Relaxed structures from a DFT study of N2H4 adsorbed on Si(100)-(2×1), with one NH2 and one H on each dimer, and every NH2 on the same side of the row

They can include metastable forms and reference structures, such as a clean host or a free molecule. Learned potentials proposed many of the starting structures, and made any amorphous part.

A slab (H32N6Si56), relaxed in r2SCAN+rVV10 with the first 32 atoms held:
94
Lattice="10.8715 0 0 0 10.8715 0 0 0 28" pbc="T T F"
H 0.806 0.806 5.006
H 6.239 0.804 5
H 1.912 1.912 5.006
H 7.35 1.914 5
H 3.524 3.524 5.006
H 8.957 3.522 5
H 4.63 4.63 5.006
H 10.068 4.632 5
H 0.804 6.239 5
H 6.242 6.242 5.006
H 7.348 7.348 5.006
H 1.914 7.35 5
H 3.522 8.957 5
H 8.959 8.959 5.006
H 4.632 10.068 5
H 10.066 10.066 5.006
Si 0 0 5.928
Si 5.436 0 5.928
Si 2.718 2.718 5.928
Si 8.154 2.718 5.928
Si 0 5.436 5.928
Si 5.436 5.436 5.928
Si 2.718 8.154 5.928
Si 8.154 8.154 5.928
Si 4.077 1.359 7.287
Si 9.513 1.359 7.287
Si 1.359 4.077 7.287
Si 6.795 4.077 7.287
Si 4.077 6.795 7.287
Si 9.513 6.795 7.287
Si 1.359 9.513 7.287
Si 6.795 9.513 7.287
Si 8.132 0.022 8.642
Si 5.454 2.697 8.645
Si 10.851 2.743 8.643
Si 8.181 5.413 8.644
Si 2.693 5.458 8.645
Si 0.023 8.128 8.645
Si 5.413 8.176 8.641
Si 2.739 10.853 8.645
Si 1.363 1.37 9.924
Si 4.069 4.075 9.927
Si 6.796 6.794 9.915
Si 9.514 9.512 9.918
Si 6.796 1.361 10.075
Si 9.525 4.084 10.084
Si 1.355 6.788 10.087
Si 4.071 9.507 10.075
Si 5.437 5.435 11.231
Si 8.156 8.151 11.236
Si 0.008 10.87 11.229
Si 2.711 2.726 11.263
Si 8.171 2.715 11.465
Si 0.017 5.424 11.509
Si 2.721 8.139 11.478
Si 5.437 10.863 11.462
Si 9.615 1.305 12.712
Si 4.008 1.409 12.714
Si 6.739 4.144 12.701
Si 4.164 6.723 12.727
Si 9.44 6.868 12.734
Si 6.875 9.452 12.714
Si 1.296 9.584 12.714
Si 1.457 4.013 12.797
Si 2.21 0.501 13.934
Si 4.964 3.192 13.906
Si 7.622 5.951 13.925
Si 10.341 8.701 13.911
Si 8.652 10.419 13.941
Si 0.503 2.222 14.011
Si 3.307 4.931 14.007
Si 5.941 7.683 13.957
H 0.317 5.775 15.209
H 2.602 0.103 15.325
H 5.347 2.823 15.309
H 7.959 5.563 15.334
H 10.697 8.392 15.332
N 8.334 0.043 15.586
N 0.101 2.625 15.63
N 5.617 8.166 15.603
H 7.859 0.932 15.689
N 3.198 5.321 15.694
H 5.128 9.047 15.706
H 0.039 3.589 15.95
H 2.5 5.976 16.05
H 9.853 5.966 16.114
H 10.399 1.991 16.167
N 10.822 5.659 16.15
H 5.135 7.465 16.158
H 7.872 10.229 16.171
H 3.2 4.517 16.309
N 0.737 6.493 17.012
H 0.403 7.454 17.001
H 0.634 6.135 17.953

A slab (H32N6Si56), relaxed in r2SCAN+rVV10 with the first 32 atoms held:
94
Lattice="10.8715 0 0 0 10.8715 0 0 0 28" pbc="T T F"
H 0.806 0.806 5.006
H 6.239 0.804 5
H 1.912 1.912 5.006
H 7.35 1.914 5
H 3.524 3.524 5.006
H 8.957 3.522 5
H 4.63 4.63 5.006
H 10.068 4.632 5
H 0.804 6.239 5
H 6.242 6.242 5.006
H 7.348 7.348 5.006
H 1.914 7.35 5
H 3.522 8.957 5
H 8.959 8.959 5.006
H 4.632 10.068 5
H 10.066 10.066 5.006
Si 0 0 5.928
Si 5.436 0 5.928
Si 2.718 2.718 5.928
Si 8.154 2.718 5.928
Si 0 5.436 5.928
Si 5.436 5.436 5.928
Si 2.718 8.154 5.928
Si 8.154 8.154 5.928
Si 4.077 1.359 7.287
Si 9.513 1.359 7.287
Si 1.359 4.077 7.287
Si 6.795 4.077 7.287
Si 4.077 6.795 7.287
Si 9.513 6.795 7.287
Si 1.359 9.513 7.287
Si 6.795 9.513 7.287
Si 8.131 0.025 8.643
Si 5.46 2.7 8.644
Si 10.847 2.741 8.643
Si 8.17 5.414 8.645
Si 2.697 5.46 8.645
Si 0.027 8.132 8.643
Si 5.412 8.175 8.646
Si 2.741 10.843 8.642
Si 1.356 1.351 9.91
Si 4.084 4.086 9.924
Si 6.788 6.792 9.928
Si 9.517 9.516 9.915
Si 6.794 1.361 10.082
Si 9.507 4.076 10.079
Si 1.367 6.8 10.083
Si 4.075 9.507 10.085
Si 0.002 0 11.241
Si 2.727 2.703 11.214
Si 8.162 8.151 11.225
Si 5.428 5.445 11.267
Si 8.156 2.713 11.486
Si 0.005 5.432 11.465
Si 2.73 8.144 11.5
Si 5.443 10.862 11.475
Si 9.601 1.296 12.737
Si 4.006 1.424 12.712
Si 1.45 4 12.684
Si 6.724 4.146 12.738
Si 9.451 6.868 12.712
Si 6.891 9.443 12.711
Si 1.287 9.583 12.728
Si 4.171 6.741 12.789
Si 2.211 0.511 13.935
Si 4.915 3.219 13.934
Si 7.66 5.949 13.932
Si 10.359 8.662 13.937
Si 0.53 2.244 13.958
Si 3.203 4.933 13.962
Si 5.989 7.695 14.012
Si 8.665 10.388 13.969
H 2.592 0.143 15.337
H 5.285 2.801 15.325
H 8.089 5.567 15.319
H 10.737 8.275 15.334
N 0.256 2.779 15.602
N 2.719 5.332 15.605
N 5.798 8.243 15.639
N 8.335 10.863 15.61
H 7.901 0.895 15.745
H 10.503 3.571 15.703
H 2.232 6.218 15.682
H 5.279 9.101 15.772
H 2.126 4.615 16.018
H 7.855 10.173 16.176
H 10.838 2.06 16.254
H 5.565 7.567 16.379
H 6.485 5.125 16.61
H 4.14 5.898 17.088
H 5.35 4.114 17.183
N 5.895 4.94 17.413
N 5.022 6.075 17.57
H 4.838 6.172 18.561

A slab (H32N6Si56), relaxed in r2SCAN+rVV10 with the first 32 atoms held:
94
Lattice="10.8715 0 0 0 10.8715 0 0 0 28" pbc="T T F"
H 0.806 0.806 5.006
H 6.239 0.804 5
H 1.912 1.912 5.006
H 7.35 1.914 5
H 3.524 3.524 5.006
H 8.957 3.522 5
H 4.63 4.63 5.006
H 10.068 4.632 5
H 0.804 6.239 5
H 6.242 6.242 5.006
H 7.348 7.348 5.006
H 1.914 7.35 5
H 3.522 8.957 5
H 8.959 8.959 5.006
H 4.632 10.068 5
H 10.066 10.066 5.006
Si 0 0 5.928
Si 5.436 0 5.928
Si 2.718 2.718 5.928
Si 8.154 2.718 5.928
Si 0 5.436 5.928
Si 5.436 5.436 5.928
Si 2.718 8.154 5.928
Si 8.154 8.154 5.928
Si 4.077 1.359 7.287
Si 9.513 1.359 7.287
Si 1.359 4.077 7.287
Si 6.795 4.077 7.287
Si 4.077 6.795 7.287
Si 9.513 6.795 7.287
Si 1.359 9.513 7.287
Si 6.795 9.513 7.287
Si 8.131 0.024 8.644
Si 5.457 2.701 8.643
Si 10.848 2.74 8.643
Si 8.171 5.415 8.645
Si 2.696 5.46 8.646
Si 0.026 8.131 8.641
Si 5.412 8.175 8.646
Si 2.742 10.843 8.642
Si 1.361 1.353 9.912
Si 4.081 4.085 9.926
Si 6.788 6.793 9.928
Si 9.518 9.512 9.915
Si 6.791 1.363 10.078
Si 9.509 4.079 10.078
Si 1.361 6.799 10.085
Si 4.074 9.507 10.086
Si 2.728 2.704 11.224
Si 8.167 8.148 11.23
Si 0.007 10.867 11.236
Si 5.433 5.441 11.264
Si 8.153 2.718 11.476
Si 0.004 5.431 11.473
Si 2.725 8.144 11.499
Si 5.44 10.866 11.474
Si 9.597 1.297 12.713
Si 4.011 1.425 12.722
Si 1.453 4.004 12.696
Si 6.727 4.146 12.738
Si 9.438 6.854 12.724
Si 6.888 9.446 12.705
Si 1.292 9.585 12.735
Si 4.149 6.72 12.774
Si 2.202 0.525 13.937
Si 0.509 2.249 13.947
Si 4.924 3.219 13.939
Si 7.632 5.958 13.944
Si 10.357 8.658 13.927
Si 3.206 4.925 13.991
Si 5.933 7.707 13.968
Si 8.679 10.385 13.95
H 2.572 0.171 15.346
H 5.304 2.825 15.334
H 8.03 5.582 15.341
H 10.691 8.297 15.344
N 5.487 8.381 15.496
N 0.174 2.776 15.582
H 10.521 3.641 15.646
N 2.774 5.34 15.611
N 8.421 10.862 15.614
H 7.761 0.735 15.798
H 2.502 6.313 15.778
H 3.145 8.807 15.873
H 6.062 9.128 15.859
H 2.156 4.69 16.081
H 10.589 2.084 16.165
H 5.07 7.847 16.254
H 8.324 10.135 16.309
N 2.584 8.191 16.455
H 1.73 8.677 16.71
N 3.377 7.843 17.596
H 3.105 6.913 17.891
H 3.23 8.483 18.37

A slab (H32N6Si56), relaxed in r2SCAN+rVV10 with the first 32 atoms held:
94
Lattice="10.8715 0 0 0 10.8715 0 0 0 28" pbc="T T F"
H 0.806 0.806 5.006
H 6.239 0.804 5
H 1.912 1.912 5.006
H 7.35 1.914 5
H 3.524 3.524 5.006
H 8.957 3.522 5
H 4.63 4.63 5.006
H 10.068 4.632 5
H 0.804 6.239 5
H 6.242 6.242 5.006
H 7.348 7.348 5.006
H 1.914 7.35 5
H 3.522 8.957 5
H 8.959 8.959 5.006
H 4.632 10.068 5
H 10.066 10.066 5.006
Si 0 0 5.928
Si 5.436 0 5.928
Si 2.718 2.718 5.928
Si 8.154 2.718 5.928
Si 0 5.436 5.928
Si 5.436 5.436 5.928
Si 2.718 8.154 5.928
Si 8.154 8.154 5.928
Si 4.077 1.359 7.287
Si 9.513 1.359 7.287
Si 1.359 4.077 7.287
Si 6.795 4.077 7.287
Si 4.077 6.795 7.287
Si 9.513 6.795 7.287
Si 1.359 9.513 7.287
Si 6.795 9.513 7.287
Si 8.132 0.023 8.643
Si 5.457 2.697 8.642
Si 10.85 2.74 8.644
Si 8.175 5.416 8.644
Si 2.696 5.461 8.643
Si 0.023 8.132 8.644
Si 5.412 8.177 8.644
Si 2.741 10.847 8.644
Si 1.361 1.357 9.92
Si 4.078 4.08 9.92
Si 6.792 6.797 9.923
Si 9.515 9.514 9.921
Si 6.791 1.358 10.078
Si 9.513 4.078 10.078
Si 1.362 6.798 10.082
Si 4.075 9.51 10.085
Si 2.723 2.716 11.234
Si 5.438 5.433 11.245
Si 8.155 8.156 11.238
Si 0.008 10.866 11.241
Si 8.157 2.711 11.47
Si 0.011 5.43 11.473
Si 2.723 8.148 11.493
Si 5.438 10.866 11.48
Si 9.599 1.297 12.716
Si 4.007 1.429 12.721
Si 1.456 4.015 12.722
Si 6.728 4.136 12.721
Si 4.154 6.714 12.743
Si 9.444 6.858 12.71
Si 6.88 9.453 12.733
Si 1.294 9.583 12.742
Si 2.201 0.529 13.938
Si 4.93 3.218 13.937
Si 7.648 5.941 13.918
Si 5.944 7.665 13.945
Si 10.353 8.654 13.926
Si 0.507 2.251 13.958
Si 3.233 4.939 13.998
Si 8.685 10.387 13.96
H 2.581 0.182 15.345
H 5.319 2.827 15.331
H 8.023 5.579 15.324
H 10.662 8.282 15.343
N 5.463 8.177 15.55
N 0.18 2.759 15.593
N 2.902 5.42 15.627
N 8.448 10.85 15.627
H 10.615 3.666 15.696
H 2.505 6.359 15.749
H 7.754 0.679 15.847
H 3.251 8.68 15.812
H 6.132 8.753 16.044
H 10.56 2.09 16.173
H 2.412 4.742 16.199
H 5.147 7.431 16.16
N 2.485 8.245 16.326
H 1.705 8.889 16.349
H 8.464 10.134 16.339
H 3.278 7.044 17.694
N 2.865 7.971 17.682
H 3.576 8.625 17.998
